Relaxed structures from a DFT study of a vacancy of O at the 180° domain wall on (100) in polar orthorhombic (Pca21) Hf0.5Zr0.5O2

They can include metastable forms and reference structures, such as a clean host or a free molecule. Learned potentials proposed many of the starting structures, and made any amorphous part.

The defect with the wall at one place (Hf32O127Zr32, charge +2), relaxed in r2SCAN+rVV10:
191
Lattice="5.0629 5.039 0 -5.0629 5.039 0 -0.0854 -0.0874 41.9046" pbc="T T T"
Hf -4.947 4.948 0.174
Hf 0.115 4.947 0.173
O -2.833 5.792 0.568
O 2.232 5.792 0.568
O -1.223 3.445 1.238
O -1.223 8.483 1.238
O 1.292 3.602 1.351
O 1.292 8.64 1.35
O -0.48 0.816 1.907
O -0.48 5.856 1.906
Zr -2.421 4.916 2.451
Zr 2.642 4.917 2.451
Hf 0.067 2.579 2.782
Hf 0.067 7.618 2.782
O -3.11 6.664 3.214
O 1.953 6.664 3.214
O -1.176 3.952 3.845
O 3.887 3.952 3.845
O -3.728 3.939 3.985
O 1.334 3.939 3.985
O -0.606 1.574 4.502
O -0.606 6.613 4.502
Zr -2.464 2.565 5.058
Zr -2.464 7.604 5.058
Hf 0.066 4.906 5.396
Hf 0.065 9.945 5.396
O -3.159 5.882 5.872
O 1.904 5.882 5.872
O -1.198 3.537 6.451
O -1.199 8.576 6.451
O 1.317 3.538 6.617
O 1.317 8.577 6.617
O -0.628 0.867 7.132
O -0.628 5.906 7.132
Zr -2.479 4.914 7.676
Zr 2.584 4.914 7.676
Hf 0.046 2.571 8.011
Hf 0.046 7.609 8.011
O -3.182 6.631 8.509
O 1.881 6.631 8.509
O -1.218 3.932 9.076
O 3.845 3.933 9.076
O -3.765 3.94 9.241
O 1.298 3.94 9.241
O -0.644 1.567 9.767
O -0.644 6.606 9.767
Zr -2.501 2.556 10.292
Zr 2.562 2.556 10.292
Hf 0.029 4.899 10.63
Hf 0.029 9.938 10.63
O -3.193 5.872 11.137
O 1.87 5.871 11.137
O -1.236 3.537 11.704
O -1.237 8.575 11.705
O 1.278 3.521 11.856
O 1.278 8.56 11.857
O -0.647 0.848 12.417
O -0.647 5.888 12.417
Zr -2.519 4.905 12.907
Zr 2.544 4.905 12.907
Hf 0.014 2.57 13.246
Hf 0.014 7.609 13.246
O -3.181 6.654 13.743
O 1.882 6.654 13.743
O -1.266 3.907 14.341
O 3.797 3.908 14.341
O -3.813 3.962 14.452
O 1.249 3.963 14.45
O -0.574 1.609 15.098
O -0.574 6.648 15.098
Zr -2.548 2.544 15.514
Zr 2.515 2.544 15.514
Hf 0.016 4.875 15.845
Hf 0.016 9.914 15.847
O -2.927 5.728 16.264
O 2.135 5.728 16.263
O 1.146 3.316 17.02
O -1.372 3.643 17.019
O 1.147 8.355 17.024
O -1.372 8.681 17.022
O 0.126 0.708 17.751
O 0.127 5.748 17.751
Zr -2.779 4.881 18.125
Zr 2.284 4.883 18.122
Hf -0.214 2.551 18.452
Hf -0.213 7.588 18.453
O -2.187 6.675 18.916
O 2.876 6.678 18.914
O -4.011 3.955 19.59
O 1.05 3.955 19.578
O -1.468 3.923 19.705
O 3.593 3.913 19.713
O 0.41 1.592 20.275
O 0.411 6.639 20.28
Zr 2.299 2.556 20.72
Zr 2.305 7.59 20.722
Hf -0.218 4.893 21.064
Hf 4.845 4.88 21.063
O -2.076 5.874 21.618
O 2.984 5.857 21.602
O 1.038 3.536 22.163
O 1.04 8.559 22.202
O -1.483 3.512 22.313
O -1.475 8.549 22.365
O 0.462 0.836 22.874
O 0.435 5.889 22.919
Zr -2.757 4.906 23.327
Zr 2.311 4.909 23.349
Hf -0.213 2.544 23.649
Hf -0.218 7.617 23.725
O -2.032 6.595 24.338
O 3.024 6.598 24.261
O -4.033 3.944 24.839
O 1.039 3.89 24.751
O -1.505 3.914 24.88
O 3.568 3.936 25.003
O 0.466 1.61 25.516
O 0.516 6.595 25.6
Zr 2.303 2.582 26.022
Zr 2.339 7.575 25.998
Hf -0.287 4.85 26.145
Hf 4.858 4.912 26.336
O 3.027 5.922 26.943
O -1.833 5.989 26.959
O -1.443 3.557 27.518
O 1.03 3.931 27.453
O 1.049 8.536 27.483
O 3.59 3.589 27.616
O 0.645 0.959 28.021
Zr -2.651 4.95 28.645
Zr 2.464 4.945 28.763
Hf -0.114 2.617 28.945
Hf -0.199 7.793 29.048
O -1.913 6.651 29.499
O 3.198 6.668 29.465
O 1.176 3.892 30.019
O -3.931 3.974 30.076
O -1.361 3.974 30.145
O 3.707 3.975 30.207
O 0.717 6.411 30.256
O 0.578 1.581 30.672
Zr 2.387 2.539 31.324
Zr -2.596 2.598 31.269
Hf -0.081 4.917 31.578
Hf 4.982 4.965 31.661
O -1.89 5.894 32.059
O 3.134 5.91 32.055
O 1.147 3.575 32.641
O 1.164 8.582 32.622
O -1.338 3.553 32.76
O -1.362 8.612 32.799
O 0.618 6.004 33.175
O 0.641 0.924 33.296
Zr -2.603 4.916 33.912
Zr 2.433 4.94 33.905
Hf -0.096 2.592 34.25
Hf -0.101 7.633 34.233
O -1.926 6.646 34.675
O 3.135 6.659 34.671
O -3.905 3.965 35.246
O 1.153 3.972 35.245
O -1.354 3.956 35.407
O 3.704 3.957 35.411
O 0.58 1.587 35.934
O 0.592 6.603 35.897
Zr -2.636 2.585 36.526
Zr 2.43 2.588 36.526
Hf -0.104 4.932 36.868
Hf 4.956 4.931 36.863
O -1.953 5.893 37.3
O 3.105 5.891 37.299
O 1.152 3.559 37.878
O 1.149 8.594 37.873
O -1.369 3.546 38.013
O -1.369 8.585 38.016
O 0.525 0.862 38.596
O 0.529 5.909 38.588
Zr -2.623 4.918 39.141
Zr 2.442 4.918 39.142
Hf -0.149 2.586 39.473
Hf -0.149 7.628 39.474
O -2.107 6.726 39.891
O 2.957 6.727 39.891
O -3.845 3.865 40.515
O 1.218 3.865 40.515
O -1.299 4.082 40.615
O 3.764 4.082 40.617
O 0.178 1.669 41.254
O 0.18 6.705 41.252
Zr -2.64 2.529 41.753
Zr 2.422 2.529 41.753

The defect with the wall at one place (Hf32O127Zr32, charge +2), relaxed in r2SCAN+rVV10:
191
Lattice="5.0629 5.039 0 -5.0629 5.039 0 -0.0854 -0.0874 41.9046" pbc="T T T"
Hf -4.916 4.925 0.135
Hf 0.146 4.924 0.134
O -2.766 5.774 0.598
O 2.292 5.775 0.601
O -1.192 3.408 1.264
O -1.192 8.446 1.269
O 1.326 3.581 1.371
O 1.326 8.621 1.375
O -0.419 0.778 1.941
O -0.418 5.817 1.944
Zr -2.366 4.89 2.408
Zr 2.695 4.889 2.408
Hf 0.116 2.555 2.744
Hf 0.116 7.593 2.746
O -3.051 6.637 3.256
O 2.012 6.635 3.258
O -1.118 3.921 3.862
O -1.119 8.96 3.872
O -3.668 3.919 4.013
O 1.393 3.929 4.004
O -0.537 1.549 4.545
O -0.538 6.596 4.55
Zr -2.395 2.54 5.014
Zr -2.402 7.576 5.016
Hf 0.131 4.88 5.363
Hf 0.131 9.906 5.363
O -3.091 5.856 5.918
O 1.97 5.873 5.934
O -1.125 3.526 6.455
O -1.126 8.549 6.494
O 1.396 3.5 6.612
O 1.388 8.537 6.665
O -0.56 0.83 7.167
O -0.532 5.882 7.213
Zr -2.401 4.899 7.648
Zr 2.668 4.894 7.625
Hf 0.124 2.532 7.947
Hf 0.13 7.605 8.023
O -3.118 6.583 8.566
O 1.938 6.58 8.642
O -1.126 3.878 9.049
O 3.946 3.932 9.135
O 1.418 3.903 9.179
O -3.656 3.924 9.303
O -0.558 1.596 9.812
O -0.607 6.582 9.897
Zr -2.392 2.571 10.321
Zr -2.428 7.565 10.297
Hf 0.199 4.84 10.443
Hf -4.945 4.902 10.634
O -3.117 5.913 11.243
O 1.74 5.981 11.262
O 1.356 3.548 11.818
O -1.118 3.921 11.751
O -1.136 8.527 11.782
O 1.385 8.62 11.916
O -0.733 0.952 12.319
Zr 2.563 4.942 12.944
Zr -2.553 4.936 13.061
Hf 0.026 2.609 13.245
Hf 0.112 7.785 13.349
O 1.827 6.644 13.8
O -3.284 6.661 13.765
O -1.263 3.887 14.318
O 1.275 3.967 14.446
O 3.844 3.969 14.375
O -3.794 3.968 14.507
O -0.802 6.407 14.56
O -0.664 1.576 14.971
Zr -2.474 2.533 15.625
Zr 2.51 2.592 15.569
Hf -0.006 4.911 15.878
Hf -0.007 9.998 15.961
O -3.223 5.907 16.356
O 1.802 5.89 16.361
O -1.234 3.57 16.941
O -1.251 8.577 16.922
O 1.252 3.55 17.063
O 1.275 8.609 17.102
O -0.709 6 17.473
O -0.732 0.92 17.592
Zr -2.519 4.937 18.207
Zr 2.516 4.912 18.214
Hf 0.006 2.587 18.549
Hf 0.011 7.628 18.533
O 1.833 6.637 18.978
O -3.229 6.652 18.974
O -1.24 3.968 19.545
O 3.818 3.961 19.546
O -3.791 3.947 19.72
O 1.267 3.946 19.715
O -0.678 1.579 20.224
O -0.691 6.594 20.187
Zr -2.52 2.582 20.831
Zr 2.546 2.579 20.831
Hf 0.016 4.929 21.165
Hf 0.019 9.968 21.161
O -3.207 5.896 21.604
O 1.851 5.899 21.605
O -1.237 3.552 22.175
O -1.234 8.587 22.171
O 1.278 3.558 22.343
O 1.278 8.597 22.346
O -0.661 0.889 22.859
O -0.665 5.936 22.851
Zr -2.51 4.923 23.452
Zr 2.555 4.923 23.45
Hf 0.031 2.579 23.783
Hf 0.032 7.62 23.785
O -3.188 6.654 24.23
O 1.875 6.653 24.231
O -1.226 3.953 24.804
O 3.837 3.952 24.805
O -3.775 3.952 24.966
O 1.288 3.952 24.965
O -0.631 1.587 25.511
O -0.632 6.624 25.508
Zr -2.496 2.58 26.068
Zr 2.566 2.58 26.067
Hf -5.018 4.919 26.403
Hf 0.045 4.919 26.402
O -3.144 5.861 26.839
O 1.919 5.861 26.839
O -1.226 3.566 27.438
O -1.226 8.605 27.438
O 1.287 3.525 27.561
O 1.287 8.564 27.562
O -0.528 0.834 28.197
O -0.528 5.873 28.196
Zr -2.5 4.927 28.674
Zr 2.563 4.927 28.674
Hf 0.079 2.597 29.002
Hf 0.079 7.636 29.002
O -2.878 6.785 29.359
O 2.184 6.785 29.359
O -1.311 3.822 30.116
O 3.752 3.822 30.116
O -3.857 4.149 30.132
O 1.205 4.149 30.132
O 0.184 1.713 30.853
O 0.184 6.752 30.853
Zr -2.699 2.573 31.28
Zr 2.364 2.573 31.28
Hf -0.144 4.91 31.606
Hf 4.919 4.91 31.606
O -2.115 5.812 32
O 2.948 5.812 32
O 1.129 3.495 32.691
O 1.129 8.534 32.691
O -1.388 3.543 32.805
O -1.388 8.582 32.805
O 0.494 0.818 33.368
O 0.494 5.857 33.368
Zr -2.676 4.895 33.876
Zr 2.387 4.896 33.876
Hf -0.134 2.561 34.213
Hf -0.134 7.6 34.213
O -1.995 6.635 34.68
O 3.068 6.635 34.68
O -3.931 3.926 35.289
O 1.132 3.926 35.289
O -1.384 3.93 35.433
O 3.678 3.93 35.433
O 0.541 1.566 35.977
O 0.541 6.605 35.977
Zr -2.655 2.548 36.487
Zr 2.408 2.548 36.487
Hf -0.113 4.886 36.83
Hf -0.113 9.925 36.83
O -1.967 5.855 37.327
O 3.096 5.856 37.327
O 1.151 3.526 37.911
O 1.151 8.565 37.911
O -1.371 3.5 38.036
O -1.371 8.54 38.037
O 0.53 0.819 38.63
O 0.531 5.859 38.63
Zr -2.614 4.889 39.096
Zr 2.449 4.889 39.096
Hf -0.125 2.557 39.438
Hf -0.126 7.596 39.438
O -2.075 6.686 39.922
O 2.989 6.685 39.925
O -3.827 3.844 40.541
O 1.236 3.845 40.541
O -1.286 4.044 40.643
O 3.777 4.044 40.645
O 0.237 1.646 41.278
O 0.232 6.687 41.279
Zr -2.61 2.512 41.708
Zr 2.454 2.512 41.708

The defect with the wall at one place (Hf32O127Zr32, charge +2), relaxed in r2SCAN+rVV10:
191
Lattice="5.0629 5.039 0 -5.0629 5.039 0 -0.0854 -0.0874 41.9046" pbc="T T T"
Hf -4.963 4.944 0.164
Hf 0.1 4.944 0.164
O -2.839 5.788 0.581
O 2.224 5.789 0.581
O -1.241 3.436 1.25
O -1.241 8.475 1.25
O 1.274 3.598 1.361
O 1.274 8.637 1.361
O -0.489 0.806 1.921
O -0.49 5.845 1.921
Zr -2.433 4.911 2.439
Zr 2.63 4.911 2.439
Hf 0.052 2.575 2.771
Hf 0.052 7.614 2.771
O -3.123 6.658 3.229
O 1.94 6.658 3.229
O -1.191 3.944 3.854
O 3.872 3.944 3.854
O -3.742 3.936 3.995
O 1.32 3.936 3.995
O -0.618 1.571 4.518
O -0.618 6.61 4.518
Zr -2.478 2.558 5.045
Zr -2.478 7.597 5.044
Hf 0.051 4.899 5.386
Hf 0.051 9.938 5.385
O -3.174 5.877 5.888
O 1.889 5.877 5.888
O -1.213 3.534 6.461
O -1.213 8.572 6.461
O 1.303 3.528 6.625
O 1.303 8.568 6.626
O -0.641 0.859 7.149
O -0.641 5.899 7.149
Zr -2.493 4.91 7.663
Zr 2.57 4.91 7.663
Hf 0.031 2.567 8.001
Hf 0.03 7.607 8.002
O -3.197 6.625 8.525
O 1.867 6.625 8.525
O -1.233 3.925 9.086
O 3.83 3.925 9.087
O 1.284 3.939 9.249
O -3.779 3.939 9.251
O -0.657 1.565 9.784
O -0.657 6.604 9.784
Zr -2.515 2.55 10.279
Zr 2.548 2.55 10.28
Hf 0.013 4.89 10.618
Hf 0.014 9.931 10.622
O -3.206 5.867 11.154
O 1.854 5.867 11.153
O -1.252 3.534 11.716
O -1.252 8.572 11.719
O 1.262 3.51 11.863
O 1.264 8.552 11.867
O -0.66 0.842 12.436
O -0.66 5.88 12.434
Zr -2.531 4.901 12.896
Zr 2.527 4.903 12.893
Hf -0.002 2.57 13.238
Hf 0.001 7.605 13.237
O -3.199 6.648 13.76
O 1.871 6.652 13.756
O -1.28 3.9 14.353
O 3.783 3.904 14.358
O -3.827 3.96 14.467
O 1.232 3.968 14.453
O -0.591 1.599 15.124
O -0.582 6.649 15.114
Zr -2.563 2.536 15.509
Zr 2.502 2.545 15.498
Hf -0.003 4.874 15.845
Hf -0.005 9.897 15.837
O -2.932 5.733 16.28
O 2.113 5.719 16.278
O 1.132 3.304 17.007
O -1.387 3.641 17.015
O 1.135 8.346 17.054
O -1.38 8.66 17.054
O 0.127 0.677 17.77
O 0.105 5.752 17.795
Zr -2.811 4.886 18.111
Zr 2.274 4.873 18.119
Hf -0.225 2.525 18.411
Hf -0.226 7.599 18.489
O 2.871 6.645 18.934
O -2.183 6.654 19.013
O 1.036 3.917 19.534
O -1.509 3.886 19.628
O -4.03 3.968 19.633
O 3.571 3.914 19.752
O 0.387 1.648 20.3
O 0.445 6.622 20.382
Zr 2.274 2.59 20.773
Zr 2.313 7.572 20.75
Hf -0.309 4.84 20.895
Hf 4.843 4.908 21.091
O 2.984 5.903 21.67
O -1.915 5.955 21.658
O 1.011 3.921 22.213
O 1.04 8.525 22.249
O -1.458 3.554 22.271
O 3.579 3.58 22.365
O 0.602 0.939 22.789
Zr -2.673 4.944 23.392
Zr 2.452 4.937 23.507
Hf -0.131 2.616 23.699
Hf -0.207 7.795 23.806
O -1.925 6.647 24.23
O 3.172 6.667 24.207
O 1.164 3.896 24.771
O -3.942 3.979 24.834
O -1.375 3.969 24.898
O 3.693 3.973 24.959
O 0.696 6.419 25.024
O 0.563 1.585 25.427
Zr -2.61 2.595 26.021
Zr 2.375 2.538 26.073
Hf -0.093 4.914 26.331
Hf 4.972 4.963 26.415
O -1.902 5.894 26.806
O 3.124 5.91 26.807
O 1.138 3.571 27.392
O 1.153 8.579 27.376
O -1.349 3.554 27.516
O -1.372 8.612 27.553
O 0.61 6 27.927
O 0.635 0.921 28.046
Zr -2.613 4.915 28.666
Zr 2.422 4.938 28.658
Hf -0.102 2.59 29.001
Hf -0.107 7.63 28.984
O -1.928 6.639 29.429
O 3.134 6.653 29.426
O -3.913 3.963 29.998
O 1.145 3.97 29.996
O -1.363 3.948 30.168
O 3.696 3.949 30.172
O 0.597 6.596 30.637
O 0.585 1.58 30.674
Zr -2.64 2.579 31.283
Zr 2.426 2.583 31.283
Hf -0.109 4.931 31.617
Hf 4.951 4.93 31.612
O -1.942 5.901 32.057
O 3.116 5.898 32.057
O 1.144 3.553 32.627
O 1.141 8.588 32.623
O -1.371 3.56 32.797
O -1.371 8.599 32.8
O 0.574 0.892 33.306
O 0.578 5.939 33.297
Zr -2.646 4.924 33.903
Zr 2.418 4.923 33.904
Hf -0.121 2.579 34.234
Hf -0.121 7.62 34.236
O -1.958 6.648 34.686
O 3.105 6.649 34.686
O -3.927 3.952 35.256
O 1.135 3.952 35.255
O -1.379 3.95 35.423
O 3.684 3.95 35.424
O 0.556 1.577 35.947
O 0.557 6.615 35.945
Zr -2.656 2.578 36.518
Zr 2.406 2.578 36.519
Hf -0.126 4.92 36.856
Hf 4.938 4.92 36.857
O -1.976 5.883 37.315
O 3.087 5.883 37.315
O 1.131 3.552 37.889
O 1.131 8.591 37.889
O -1.389 3.535 38.027
O -1.389 8.574 38.027
O 0.508 0.853 38.611
O 0.508 5.892 38.611
Zr -2.64 4.912 39.131
Zr 2.423 4.912 39.131
Hf -0.163 2.58 39.465
Hf -0.163 7.619 39.465
O -2.119 6.717 39.906
O 2.944 6.717 39.906
O -3.863 3.861 40.527
O 1.2 3.862 40.527
O -1.319 4.072 40.629
O 3.744 4.073 40.629
O 0.173 1.666 41.266
O 0.173 6.705 41.266
Zr -2.657 2.527 41.741
Zr 2.406 2.527 41.741

The defect with the wall at one place (Hf32O127Zr32, charge +2), relaxed in r2SCAN+rVV10:
191
Lattice="5.0629 5.039 0 -5.0629 5.039 0 -0.0854 -0.0874 41.9046" pbc="T T T"
Hf -4.961 4.944 0.164
Hf 0.102 4.944 0.164
O -2.836 5.789 0.582
O 2.227 5.789 0.582
O -1.238 3.435 1.251
O -1.238 8.474 1.251
O 1.278 3.598 1.362
O 1.278 8.637 1.362
O -0.486 0.806 1.921
O -0.486 5.845 1.921
Zr -2.429 4.91 2.44
Zr 2.634 4.91 2.44
Hf 0.056 2.574 2.772
Hf 0.056 7.613 2.772
O -3.118 6.657 3.231
O 1.944 6.657 3.231
O -1.186 3.943 3.855
O 3.877 3.943 3.855
O -3.737 3.935 3.997
O 1.326 3.935 3.997
O -0.613 1.569 4.519
O -0.613 6.609 4.519
Zr -2.471 2.557 5.046
Zr -2.471 7.596 5.046
Hf 0.057 4.898 5.387
Hf 0.057 9.937 5.387
O -3.168 5.877 5.891
O 1.895 5.877 5.891
O -1.206 3.533 6.462
O -1.206 8.571 6.462
O 1.31 3.529 6.629
O 1.31 8.568 6.629
O -0.635 0.859 7.148
O -0.635 5.898 7.149
Zr -2.485 4.909 7.665
Zr 2.578 4.909 7.665
Hf 0.038 2.565 8.002
Hf 0.038 7.605 8.003
O -3.192 6.621 8.529
O 1.872 6.621 8.529
O -1.224 3.923 9.086
O 3.839 3.924 9.088
O -3.769 3.935 9.258
O 1.294 3.936 9.256
O -0.653 1.56 9.78
O -0.653 6.599 9.781
Zr -2.504 2.548 10.283
Zr 2.558 2.547 10.284
Hf 0.02 4.89 10.621
Hf 0.021 9.93 10.623
O -3.206 5.871 11.162
O 1.854 5.873 11.162
O -1.241 3.533 11.715
O -1.241 8.571 11.718
O 1.274 3.513 11.878
O 1.274 8.554 11.883
O -0.667 0.85 12.419
O -0.665 5.89 12.421
Zr -2.522 4.904 12.901
Zr 2.538 4.905 12.898
Hf 0.005 2.562 13.242
Hf 0.008 7.6 13.243
O -3.216 6.623 13.789
O 1.847 6.624 13.789
O -1.258 3.913 14.344
O 3.803 3.914 14.351
O -3.806 3.939 14.503
O 1.254 3.947 14.488
O -0.667 1.564 15.077
O -0.666 6.606 15.08
Zr -2.538 2.547 15.522
Zr 2.525 2.551 15.514
Hf -0.004 4.878 15.86
Hf -0.013 9.904 15.862
O -3.213 5.845 16.396
O 1.862 5.836 16.395
O -1.284 3.559 16.969
O -1.276 8.565 17.002
O 1.238 3.478 17.062
O 1.223 8.52 17.108
O -0.593 0.778 17.764
O -0.593 5.84 17.814
Zr -2.589 4.928 18.127
Zr 2.5 4.9 18.123
Hf 0.006 2.56 18.427
Hf 0.015 7.617 18.51
O 2.083 6.744 18.916
O -2.961 6.766 18.942
O -1.421 3.767 19.584
O 1.119 4.122 19.593
O 3.669 3.774 19.7
O -3.943 4.15 19.689
O 0.092 1.777 20.413
O 0.22 6.71 20.568
Zr 2.218 2.617 20.79
Zr 2.265 7.579 20.786
Hf -0.316 4.822 20.911
Hf 4.847 4.933 21.092
O -2.124 5.871 21.517
O 2.872 5.854 21.62
O 1.007 3.858 22.229
O -1.457 3.59 22.295
O 3.59 3.588 22.347
O 1.056 8.523 22.273
O 0.522 0.898 22.826
Zr -2.705 4.946 23.382
Zr 2.451 4.922 23.493
Hf -0.153 2.617 23.708
Hf -0.203 7.802 23.8
O -1.932 6.652 24.168
O 3.131 6.67 24.184
O 1.152 3.914 24.771
O -3.949 3.99 24.842
O -1.388 3.96 24.908
O 3.686 3.968 24.955
O 0.662 6.442 25.057
O 0.555 1.593 25.43
Zr -2.627 2.595 26.021
Zr 2.368 2.546 26.064
Hf -0.106 4.914 26.331
Hf 4.964 4.965 26.416
O -1.919 5.899 26.79
O 3.116 5.911 26.801
O 1.134 3.565 27.388
O 1.144 8.578 27.379
O -1.36 3.56 27.522
O -1.38 8.613 27.55
O 0.598 5.992 27.935
O 0.622 0.918 28.049
Zr -2.622 4.916 28.666
Zr 2.415 4.938 28.657
Hf -0.111 2.59 29
Hf -0.114 7.63 28.984
O -1.936 6.64 29.425
O 3.125 6.652 29.424
O -3.919 3.964 29.998
O 1.138 3.97 29.995
O -1.37 3.947 30.17
O 3.69 3.948 30.17
O 0.589 6.598 30.639
O 0.578 1.581 30.674
Zr -2.646 2.579 31.284
Zr 2.42 2.583 31.282
Hf -0.114 4.931 31.616
Hf 4.946 4.93 31.611
O -1.947 5.902 32.056
O 3.111 5.898 32.056
O 1.139 3.553 32.626
O 1.137 8.589 32.623
O -1.376 3.56 32.798
O -1.375 8.599 32.8
O 0.57 0.892 33.305
O 0.573 5.938 33.297
Zr -2.65 4.924 33.903
Zr 2.414 4.924 33.904
Hf -0.124 2.579 34.234
Hf -0.124 7.62 34.235
O -1.961 6.648 34.686
O 3.102 6.649 34.686
O -3.93 3.952 35.256
O 1.133 3.952 35.255
O -1.382 3.951 35.423
O 3.681 3.951 35.424
O 0.555 1.577 35.946
O 0.555 6.615 35.944
Zr -2.657 2.578 36.518
Zr 2.405 2.578 36.519
Hf -0.127 4.92 36.856
Hf 4.936 4.92 36.857
O -1.976 5.884 37.315
O 3.087 5.884 37.315
O 1.131 3.552 37.889
O 1.131 8.591 37.889
O -1.389 3.535 38.027
O -1.39 8.574 38.028
O 0.509 0.853 38.611
O 0.509 5.893 38.61
Zr -2.64 4.912 39.131
Zr 2.423 4.912 39.131
Hf -0.162 2.58 39.465
Hf -0.162 7.619 39.465
O -2.117 6.716 39.907
O 2.946 6.717 39.907
O -3.861 3.861 40.527
O 1.201 3.861 40.527
O -1.318 4.072 40.63
O 3.745 4.072 40.63
O 0.175 1.665 41.266
O 0.175 6.704 41.266
Zr -2.654 2.527 41.741
Zr 2.409 2.527 41.741

The defect with the wall at one place (Hf32O127Zr32, charge +2), relaxed in r2SCAN+rVV10:
191
Lattice="5.0629 5.039 0 -5.0629 5.039 0 -0.0854 -0.0874 41.9046" pbc="T T T"
Hf -4.953 4.945 0.164
Hf 0.11 4.945 0.164
O -2.829 5.788 0.582
O 2.234 5.788 0.582
O -1.231 3.434 1.251
O -1.231 8.473 1.251
O 1.285 3.598 1.362
O 1.285 8.637 1.362
O -0.479 0.805 1.921
O -0.479 5.844 1.921
Zr -2.421 4.908 2.439
Zr 2.642 4.908 2.439
Hf 0.063 2.573 2.771
Hf 0.063 7.612 2.771
O -3.112 6.654 3.23
O 1.951 6.654 3.23
O -1.178 3.94 3.854
O 3.884 3.94 3.854
O -3.729 3.932 3.996
O 1.333 3.932 3.996
O -0.606 1.566 4.518
O -0.606 6.605 4.518
Zr -2.464 2.553 5.045
Zr -2.464 7.592 5.045
Hf 0.064 4.894 5.385
Hf 0.064 9.933 5.385
O -3.161 5.873 5.89
O 1.902 5.873 5.89
O -1.198 3.527 6.46
O -1.198 8.566 6.46
O 1.318 3.524 6.628
O 1.318 8.563 6.628
O -0.63 0.854 7.146
O -0.63 5.893 7.146
Zr -2.477 4.902 7.664
Zr 2.586 4.902 7.664
Hf 0.045 2.559 8
Hf 0.045 7.598 8
O -3.187 6.612 8.529
O 1.876 6.612 8.529
O -1.216 3.915 9.084
O 3.847 3.915 9.084
O -3.762 3.925 9.258
O 1.301 3.926 9.258
O -0.65 1.55 9.775
O -0.65 6.589 9.776
Zr -2.498 2.537 10.282
Zr -2.498 7.576 10.282
Hf 0.026 4.883 10.618
Hf 0.027 9.922 10.619
O -3.206 5.866 11.163
O 1.856 5.867 11.165
O -1.234 3.523 11.711
O -1.234 8.562 11.711
O 1.282 3.507 11.886
O 1.282 8.546 11.887
O -0.67 0.845 12.409
O -0.67 5.883 12.409
Zr -2.515 4.893 12.9
Zr 2.547 4.893 12.9
Hf 0.007 2.551 13.239
Hf 0.008 7.588 13.239
O -3.227 6.601 13.794
O 1.835 6.598 13.801
O -1.254 3.899 14.34
O 3.809 3.898 14.339
O -3.8 3.921 14.514
O 1.263 3.927 14.514
O -0.686 1.536 15.049
O -0.685 6.579 15.049
Zr -2.536 2.528 15.521
Zr 2.526 2.526 15.517
Hf -0.01 4.872 15.864
Hf -0.01 9.902 15.859
O -3.242 5.85 16.425
O 1.818 5.864 16.452
O -1.27 3.521 16.961
O -1.27 8.553 16.966
O 1.24 3.482 17.122
O 1.246 8.517 17.141
O -0.698 0.828 17.705
O -0.697 5.864 17.721
Zr -2.559 4.892 18.141
Zr 2.522 4.868 18.14
Hf -0.022 2.542 18.464
Hf -0.015 7.587 18.502
O 1.797 6.549 19.15
O -3.294 6.596 19.058
O -1.294 3.85 19.579
O 3.796 3.876 19.583
O -3.808 3.909 19.71
O 1.25 3.922 19.697
O -0.646 6.622 20.444
O -0.772 1.575 20.472
Zr -2.619 2.542 20.805
Zr 2.526 2.532 20.792
Hf -0.004 4.792 20.991
Hf -4.978 4.917 21.085
O -2.999 5.736 21.489
O 1.555 5.901 21.892
O 3.702 3.796 22.215
O 1.161 3.35 22.254
O -1.316 3.846 22.304
O 1.173 8.422 22.299
O 0.177 0.701 23.024
Zr -2.779 4.971 23.425
Zr 2.433 4.902 23.462
Hf -0.152 2.578 23.723
Hf -0.132 7.799 23.774
O -1.864 6.671 23.947
O 3.022 6.723 24.096
O 1.154 3.993 24.763
O -1.376 3.931 24.937
O -3.929 4.005 24.871
O 3.713 3.924 24.953
O 0.596 6.546 25.195
O 0.625 1.61 25.419
Zr -2.639 2.603 26.024
Zr 2.399 2.602 26.062
Hf -0.112 4.935 26.334
Hf 4.974 4.968 26.408
O -1.934 5.925 26.744
O 3.13 5.916 26.768
O 1.151 3.57 27.377
O 1.149 8.589 27.392
O -1.358 3.59 27.544
O -1.367 8.635 27.559
O 0.612 0.926 28.047
O 0.596 5.982 27.972
Zr -2.625 4.93 28.668
Zr 2.42 4.951 28.66
Hf -0.107 2.604 28.999
Hf -0.104 7.638 28.99
O -1.933 6.655 29.415
O 3.127 6.665 29.418
O -3.91 3.977 30.004
O 1.147 3.979 29.994
O -1.364 3.958 30.178
O 3.696 3.958 30.176
O 0.581 1.592 30.674
O 0.592 6.615 30.652
Zr -2.638 2.592 31.288
Zr 2.425 2.593 31.283
Hf -0.109 4.942 31.618
Hf 4.953 4.94 31.614
O -1.943 5.912 32.056
O 3.117 5.909 32.057
O 1.146 3.562 32.626
O 1.144 8.598 32.627
O -1.369 3.571 32.803
O -1.369 8.609 32.802
O 0.577 0.902 33.307
O 0.579 5.945 33.303
Zr -2.644 4.933 33.906
Zr 2.421 4.931 33.905
Hf -0.118 2.588 34.236
Hf -0.118 7.628 34.237
O -1.954 6.656 34.688
O 3.109 6.656 34.687
O -3.923 3.959 35.258
O 1.14 3.958 35.257
O -1.375 3.957 35.426
O 3.688 3.958 35.426
O 0.561 1.583 35.948
O 0.562 6.622 35.947
Zr -2.65 2.583 36.52
Zr 2.412 2.583 36.52
Hf -0.119 4.926 36.858
Hf 4.944 4.926 36.858
O -1.969 5.888 37.317
O 3.094 5.888 37.317
O 1.138 3.556 37.891
O 1.138 8.595 37.891
O -1.382 3.539 38.029
O -1.382 8.578 38.029
O 0.517 0.857 38.612
O 0.516 5.896 38.612
Zr -2.632 4.914 39.132
Zr 2.43 4.914 39.132
Hf -0.155 2.583 39.466
Hf -0.155 7.622 39.466
O -2.108 6.719 39.908
O 2.954 6.719 39.907
O -3.854 3.863 40.528
O 1.209 3.863 40.528
O -1.31 4.074 40.631
O 3.753 4.074 40.631
O 0.184 1.667 41.267
O 0.184 6.705 41.267
Zr -2.648 2.527 41.742
Zr 2.415 2.527 41.742
